Relaxed surfaces of NdCaNiTaO6 (P21)

Miller indices refer to the conventional cell with roughly a = 5.5 Å, b = 5.6 Å, c = 7.8 Å, beta = 90.4°. A slab's termination, or an adsorbate's site, needn't be the most stable one. Unless it was free, the lattice is the bulk crystal's, which may come from another functional.

A (100) slab (12 Ca, 12 Nd, 12 Ni, 72 O and 12 Ta atoms), relaxed in r2SCAN+U with the first 52 atoms held:
120
Lattice="5.6415 0 0 0 15.6515 0 0 0 32.3686" pbc="T T F"
O 0.2 3.788 12.608
O 0.2 11.614 12.608
O 1.599 1.432 13.175
O 1.688 6.17 13.237
O 1.599 9.258 13.175
O 1.688 13.995 13.237
O 4.509 1.46 13.656
O 4.419 6.197 13.717
O 4.509 9.286 13.656
O 4.419 14.023 13.717
O 3.02 3.842 14.284
O 3.02 11.667 14.284
Nd 0.305 7.726 14.743
Nd 0.305 15.551 14.743
Ni 2.829 1.871 14.822
Ta 2.821 5.672 14.825
Ni 2.829 9.696 14.822
Ta 2.821 13.497 14.825
Ca 5.354 3.783 14.883
Ca 5.354 11.609 14.883
O 2.676 7.668 15.319
O 2.676 15.494 15.319
O 1.166 5.38 15.846
O 1.166 13.206 15.846
O 1.09 2.177 15.941
O 1.09 10.002 15.941
O 3.911 5.414 16.427
O 3.911 13.24 16.427
O 3.987 2.211 16.523
O 3.987 10.036 16.523
O 5.497 7.748 17.05
O 5.497 15.574 17.05
Ta 0 1.919 17.543
Ca 2.534 3.808 17.486
Ni 0.008 5.72 17.547
Ta 0 9.745 17.543
Ca 2.534 11.633 17.486
Ni 0.008 13.546 17.547
Nd 3.126 7.691 17.626
Nd 3.126 15.517 17.626
O 0.2 3.749 18.085
O 0.2 11.575 18.085
O 1.599 1.393 18.651
O 1.688 6.131 18.713
O 1.599 9.219 18.651
O 1.688 13.956 18.713
O 4.509 1.421 19.132
O 4.509 9.247 19.132
O 4.419 6.158 19.194
O 4.419 13.984 19.194
O 3.02 3.802 19.76
O 3.02 11.628 19.76
O 1.657 6.355 7.87
O 1.657 14.181 7.87
O 4.56 5.957 8.394
O 4.56 13.782 8.394
O 2.94 3.802 9.008
O 2.94 11.628 9.008
Ta 2.841 5.73 9.12
Ta 2.841 13.556 9.12
Nd 0.279 7.516 9.315
Nd 0.279 15.342 9.315
Ca 5.304 4.075 9.608
Ca 5.304 11.901 9.608
Ni 2.7 1.999 9.655
Ni 2.7 9.825 9.655
O 2.778 0.021 9.772
O 2.778 7.847 9.772
O 0.84 2.148 10.275
O 0.84 9.973 10.275
O 1.189 5.583 10.431
O 1.189 13.409 10.431
O 3.902 5.561 10.989
O 3.902 13.387 10.989
O 3.908 2.271 11.163
O 3.908 10.096 11.163
O 5.517 7.799 11.625
O 5.517 15.625 11.625
Ca 2.548 4.04 12.001
Ca 2.548 11.866 12.001
Ta 5.632 1.937 12.103
Ni 5.636 5.789 12.11
Nd 3.123 7.677 12.089
Ta 5.632 9.763 12.103
Ni 5.636 13.615 12.11
Nd 3.123 15.502 12.089
Ni 2.816 1.802 20.259
Ta 2.812 5.653 20.266
Nd 0.302 7.74 20.28
Ni 2.816 9.627 20.259
Ta 2.811 13.479 20.266
Nd 0.302 15.565 20.28
Ca 5.368 3.551 20.368
Ca 5.368 11.377 20.368
O 2.696 7.617 20.743
O 2.696 15.443 20.743
O 1.087 5.32 21.205
O 1.087 13.146 21.205
O 1.081 2.029 21.379
O 1.081 9.855 21.379
O 4.01 2.008 21.938
O 4.01 9.834 21.938
O 3.661 5.443 22.094
O 3.661 13.269 22.094
O 5.598 7.569 22.597
O 5.598 15.395 22.597
Ni 5.52 5.592 22.714
Ni 5.52 13.417 22.714
Ca 2.483 3.516 22.761
Ca 2.483 11.341 22.761
Nd 3.099 0.074 23.053
Nd 3.099 7.9 23.053
Ta 0.02 1.86 23.249
Ta 0.02 9.686 23.249
O 0.119 3.788 23.361
O 0.119 11.614 23.361
O 1.74 1.634 23.975
O 1.74 9.46 23.975
O 4.478 1.235 24.498
O 4.478 9.061 24.498

A (102) slab (24 Ca, 24 Nd, 24 Ni, 144 O and 24 Ta atoms), relaxed in r2SCAN+U with the first 80 atoms held:
240
Lattice="5.6415 0 0 0 27.0143 0 0 0 36.1011" pbc="T T F"
O 1.09 1.655 15.009
O 1.09 15.162 15.009
O 3.987 1.203 15.377
O 3.02 3.974 15.389
O 3.987 14.711 15.377
O 3.02 17.481 15.389
Ni 0.008 6.89 15.649
Nd 0.305 10.338 15.635
Ni 0.008 20.398 15.649
Nd 0.305 23.845 15.635
Ta 0 0.205 15.738
Ca 5.354 3.454 15.693
Ta 0 13.712 15.738
Ca 5.354 16.961 15.693
O 2.676 9.837 15.925
O 2.676 23.345 15.925
O 1.599 12.506 15.96
O 1.599 26.013 15.96
O 4.509 12.133 16.264
O 4.509 25.64 16.264
O 1.688 6.185 16.665
O 1.688 19.692 16.665
O 4.419 5.811 16.968
O 5.497 8.48 17.003
O 4.419 19.319 16.968
O 5.497 21.987 17.003
Ca 2.534 1.357 17.236
Ta 2.821 4.605 17.19
Ca 2.534 14.864 17.236
Ta 2.821 18.113 17.19
Nd 3.126 7.98 17.294
Ni 2.829 11.427 17.279
Nd 3.126 21.487 17.294
Ni 2.829 24.934 17.279
O 0.2 0.837 17.539
O 0.2 14.344 17.539
O 1.166 3.607 17.551
O 1.166 17.114 17.551
O 3.911 3.155 17.919
O 3.911 16.662 17.919
O 1.09 10.699 18.182
O 1.09 24.206 18.182
O 3.987 10.247 18.55
O 3.02 13.017 18.562
O 3.987 23.754 18.55
O 3.02 26.524 18.562
Ni 0.008 2.427 18.822
Nd 0.305 5.874 18.808
Ni 0.008 15.934 18.822
Nd 0.305 19.381 18.808
Ta 0 9.248 18.911
Ca 5.354 12.497 18.866
Ta 0 22.756 18.911
Ca 5.354 26.004 18.866
O 2.676 5.374 19.098
O 1.599 8.042 19.133
O 2.676 18.881 19.098
O 1.599 21.55 19.133
O 4.509 7.669 19.437
O 4.509 21.176 19.437
O 1.688 1.721 19.838
O 1.688 15.228 19.838
O 4.419 1.348 20.141
O 4.419 14.855 20.141
O 5.497 4.016 20.176
O 5.497 17.524 20.176
Ta 2.821 0.142 20.363
Ca 2.534 10.4 20.409
Ta 2.821 13.649 20.363
Ca 2.534 23.907 20.409
Nd 3.126 3.516 20.467
Ni 2.829 6.963 20.452
Nd 3.126 17.023 20.467
Ni 2.829 20.471 20.452
O 0.2 9.88 20.712
O 1.166 12.651 20.724
O 0.2 23.387 20.712
O 1.166 26.158 20.724
O 3.911 12.199 21.092
O 3.911 25.706 21.092
Ni 2.622 11.095 8.302
Ni 2.622 24.603 8.302
O 0.891 10.617 8.647
O 0.891 24.125 8.647
O 3.032 12.79 8.992
O 3.032 26.297 8.992
O 3.997 10.159 9.122
O 3.997 23.667 9.122
O 1.452 7.949 9.367
O 1.452 21.456 9.367
Nd 0.452 5.764 9.477
Nd 0.452 19.271 9.477
O 2.618 5.183 9.595
Ta 5.586 9.098 9.576
Ca 5.308 12.39 9.562
O 2.618 18.691 9.595
Ta 5.586 22.605 9.576
Ca 5.308 25.897 9.562
O 4.552 7.518 9.948
O 4.552 21.025 9.948
O 1.691 1.572 10.383
O 1.691 15.08 10.383
O 4.414 1.12 10.576
O 4.414 14.628 10.576
O 5.421 3.97 10.673
O 5.421 17.478 10.673
Ta 2.808 0.086 10.769
Ni 2.873 6.821 10.844
Ta 2.809 13.593 10.769
Ni 2.873 20.329 10.844
Nd 3.099 3.398 10.898
Nd 3.099 16.905 10.898
Ca 2.546 10.328 11.1
Ca 2.546 23.836 11.1
O 1.194 12.455 11.222
O 1.194 25.962 11.222
O 0.224 9.685 11.298
O 0.224 23.192 11.298
O 3.938 12.071 11.579
O 3.938 25.578 11.579
O 1.055 6.143 11.771
O 1.055 19.65 11.771
O 3.97 5.701 12.239
O 3.01 8.406 12.225
O 3.97 19.208 12.239
O 3.01 21.913 12.225
Nd 0.296 1.295 12.382
Nd 0.296 14.802 12.382
Ta 5.604 4.635 12.549
Ni 5.64 11.373 12.524
Ta 5.604 18.142 12.549
Ni 5.64 24.88 12.524
Ca 5.304 7.816 12.631
Ca 5.304 21.323 12.631
O 2.661 0.774 12.741
O 2.661 14.281 12.741
O 1.607 3.491 12.762
O 1.607 16.999 12.761
O 4.505 3.084 13.095
O 4.505 16.592 13.095
O 1.7 10.639 13.484
O 1.7 24.147 13.484
O 4.417 10.257 13.797
O 5.499 12.953 13.828
O 4.417 23.764 13.797
O 5.499 26.46 13.828
Ta 2.819 9.057 14.037
Ta 2.819 22.565 14.037
Ni 2.815 2.373 14.094
Ca 2.516 5.8 14.053
Nd 3.122 12.471 14.1
Ni 2.815 15.88 14.094
Ca 2.516 19.307 14.053
Nd 3.122 25.978 14.1
O 0.196 5.331 14.343
O 0.196 18.839 14.343
O 1.164 8.073 14.401
O 1.164 21.58 14.401
O 3.91 7.609 14.754
O 3.91 21.116 14.754
O 1.089 6.245 21.347
O 1.089 19.752 21.347
O 3.985 5.781 21.7
O 3.985 19.288 21.7
O 3.017 8.522 21.759
O 3.017 22.03 21.759
Nd 0.302 1.383 22.001
Ca 5.337 8.054 22.048
Ni 5.636 11.481 22.008
Nd 0.302 14.891 22.001
Ca 5.337 21.561 22.048
Ni 5.636 24.988 22.008
Ta 5.64 4.797 22.064
Ta 5.639 18.304 22.064
O 2.679 0.901 22.274
O 1.596 3.597 22.304
O 2.679 14.408 22.274
O 1.596 17.104 22.304
O 4.521 3.214 22.617
O 4.521 16.722 22.617
O 1.684 10.77 23.006
O 1.684 24.277 23.006
O 4.428 10.362 23.34
O 4.428 23.87 23.34
O 5.482 13.08 23.36
O 5.482 26.587 23.36
Ca 2.483 6.038 23.47
Ca 2.483 19.545 23.47
Ni 2.82 2.481 23.577
Ta 2.783 9.218 23.552
Ni 2.82 15.988 23.577
Ta 2.783 22.726 23.552
Nd 3.117 12.559 23.72
Nd 3.117 26.066 23.72
O 0.189 5.448 23.876
O 1.15 8.153 23.862
O 0.189 18.956 23.876
O 1.15 21.66 23.862
O 3.876 7.711 24.33
O 3.876 21.219 24.33
O 1.118 1.783 24.522
O 1.118 15.29 24.522
O 3.045 4.169 24.803
O 3.045 17.676 24.803
O 4.015 1.399 24.879
O 4.015 14.906 24.879
Ca 5.367 3.526 25.001
Ca 5.367 17.033 25.001
Nd 0.278 10.456 25.203
Nd 0.278 23.963 25.203
Ta 5.629 0.261 25.332
Ni 0.053 7.033 25.257
Ta 5.629 13.768 25.332
Ni 0.053 20.54 25.257
O 2.6 9.883 25.428
O 2.6 23.391 25.428
O 1.593 12.734 25.525
O 1.593 26.241 25.525
O 4.512 12.282 25.718
O 4.512 25.789 25.718
O 1.731 6.336 26.153
O 1.731 19.843 26.153
Ca 2.488 1.464 26.539
Ta 2.765 4.756 26.525
O 5.439 8.67 26.507
Ca 2.488 14.971 26.539
Ta 2.765 18.263 26.526
O 5.439 22.178 26.507
Nd 3.273 8.09 26.624
Nd 3.273 21.598 26.624
O 4.272 5.905 26.734
O 4.272 19.412 26.734
O 1.176 3.695 26.979
O 1.176 17.202 26.979
O 0.212 1.064 27.109
O 0.212 14.571 27.109
O 3.712 3.237 27.454
O 3.712 16.744 27.454
Ni 5.443 2.759 27.799
Ni 5.443 16.266 27.799
